Relaxed point defects in AlIn3P4 (I-42m)

Each is one defect in a periodic cell, named by the atoms that it adds and removes. Nearby atoms may have rearranged, and its site needn't be the most stable one. Unless it was free, the lattice is the bulk crystal's, which may come from another functional.

One In vacancy (Al8In23P32, net moment 1 μB), relaxed in r2SCAN:
63
Lattice="-11.5903 0 0 0 -11.5903 0 17.3855 17.3855 11.5715" pbc="T T T"
Al -5.752 -5.816 0.012
In -2.861 -2.921 0.011
In -2.803 -8.764 0.087
Al 0.08 -5.875 0.081
Al 0.172 -0.131 0.134
In -8.695 -8.877 0.221
P -7.139 -7.155 1.389
P -4.404 -4.424 1.402
P 1.378 -4.4 1.392
P -1.351 -1.395 1.421
P -7.207 -1.32 1.35
P -4.44 1.371 1.396
P -1.251 -7.281 1.645
In 2.454 0.268 2.237
In 2.865 -5.83 2.86
In -5.827 -2.849 2.87
In -2.849 0.062 2.874
In -5.847 2.883 2.925
In -2.911 -5.793 2.966
In 0.026 -2.889 2.957
P 0.003 2.916 2.961
P 4.059 1.455 4.191
P 1.6 -1.396 4.259
P -1.416 1.747 4.313
P 1.299 4.209 4.315
P 4.233 -4.274 4.384
P -1.541 -4.24 4.442
P -4.259 -1.468 4.386
P -4.312 4.268 4.432
Al 2.882 -2.828 5.72
In 0.062 0.031 5.706
In 5.673 0.038 5.667
Al 2.837 2.835 5.683
Al 8.678 -2.851 5.8
Al 8.687 2.953 5.804
In -0.036 5.831 5.838
In 5.763 5.815 5.802
P 7.309 1.478 7.1
P 4.216 4.23 7.114
P 10.102 10.111 7.136
P 1.54 1.517 7.175
P 10.063 4.274 7.21
P 1.583 7.341 7.16
P 7.317 7.338 7.174
P 4.282 10.055 7.161
In 5.782 2.845 8.64
In 11.615 2.893 8.69
In 2.974 5.807 8.714
In 8.699 5.823 8.702
In 5.814 8.702 8.719
In 11.629 8.714 8.681
In 8.673 11.549 8.693
In 2.922 11.573 8.69
P 7.191 4.362 10.155
P 13.017 4.414 10.187
P 10.255 7.178 10.183
P 4.471 12.885 10.245
P 10.258 12.912 10.168
P 4.578 7.112 10.309
P 7.233 10.125 10.288
P 13.052 10.179 10.251
Al 11.608 5.767 11.544
In 8.757 14.456 11.546
